Relaxed crystal structures

ZrW24Mo7 (Fm-3m), relaxed in r2SCAN:
{"group": "Fm-3m", "cell": {"a": 12.695}, "sites": [["Zr", "4a", 0, 0, 0], ["W", "8c", 0.25, 0.25, 0.25], ["W", "24e", 0.2509, 0, 0], ["W", "32f", 0.1272, 0.1272, 0.1272], ["W", "32f", 0.3755, 0.3755, 0.3755], ["Mo", "4b", 0.5, 0.5, 0.5], ["Mo", "24d", 0, 0.25, 0.25]]}

W24Mo7Sb (Fm-3m), relaxed in r2SCAN:
{"group": "Fm-3m", "cell": {"a": 12.686}, "sites": [["W", "8c", 0.25, 0.25, 0.25], ["W", "24e", 0.2499, 0, 0], ["W", "32f", 0.1242, 0.1242, 0.1242], ["W", "32f", 0.372, 0.372, 0.372], ["Mo", "4a", 0, 0, 0], ["Mo", "24d", 0, 0.25, 0.25], ["Sb", "4b", 0.5, 0.5, 0.5]]}

W24Mo7Si (Fm-3m), relaxed in r2SCAN:
{"group": "Fm-3m", "cell": {"a": 12.63}, "sites": [["W", "8c", 0.25, 0.25, 0.25], ["W", "24e", 0.2521, 0, 0], ["W", "32f", 0.1245, 0.1245, 0.1245], ["W", "32f", 0.3743, 0.3743, 0.3743], ["Mo", "4a", 0, 0, 0], ["Mo", "24d", 0, 0.25, 0.25], ["Si", "4b", 0.5, 0.5, 0.5]]}

W24Mo7Sn (Fm-3m), relaxed in r2SCAN:
{"group": "Fm-3m", "cell": {"a": 12.688}, "sites": [["W", "8c", 0.25, 0.25, 0.25], ["W", "24e", 0.2508, 0, 0], ["W", "32f", 0.1241, 0.1241, 0.1241], ["W", "32f", 0.3718, 0.3718, 0.3718], ["Mo", "4a", 0, 0, 0], ["Mo", "24d", 0, 0.25, 0.25], ["Sn", "4b", 0.5, 0.5, 0.5]]}

W24Mo7Sn (Fm-3m), relaxed in PBEsol:
{"group": "Fm-3m", "cell": {"a": 12.627}, "sites": [["W", "8c", 0.25, 0.25, 0.25], ["W", "24e", 0.2506, 0, 0], ["W", "32f", 0.1241, 0.1241, 0.1241], ["W", "32f", 0.3718, 0.3718, 0.3718], ["Mo", "4a", 0, 0, 0], ["Mo", "24d", 0, 0.25, 0.25], ["Sn", "4b", 0.5, 0.5, 0.5]]}

W24Mo7Ge (Fm-3m), relaxed in r2SCAN:
{"group": "Fm-3m", "cell": {"a": 12.645}, "sites": [["W", "8c", 0.25, 0.25, 0.25], ["W", "24e", 0.2515, 0, 0], ["W", "32f", 0.1244, 0.1244, 0.1244], ["W", "32f", 0.3735, 0.3735, 0.3735], ["Mo", "4a", 0, 0, 0], ["Mo", "24d", 0, 0.25, 0.25], ["Ge", "4b", 0.5, 0.5, 0.5]]}

ScW24Mo7 (Fm-3m), relaxed in r2SCAN:
{"group": "Fm-3m", "cell": {"a": 12.68}, "sites": [["Sc", "4a", 0, 0, 0], ["W", "8c", 0.25, 0.25, 0.25], ["W", "24e", 0.2496, 0, 0], ["W", "32f", 0.1271, 0.1271, 0.1271], ["W", "32f", 0.3756, 0.3756, 0.3756], ["Mo", "4b", 0.5, 0.5, 0.5], ["Mo", "24d", 0, 0.25, 0.25]]}
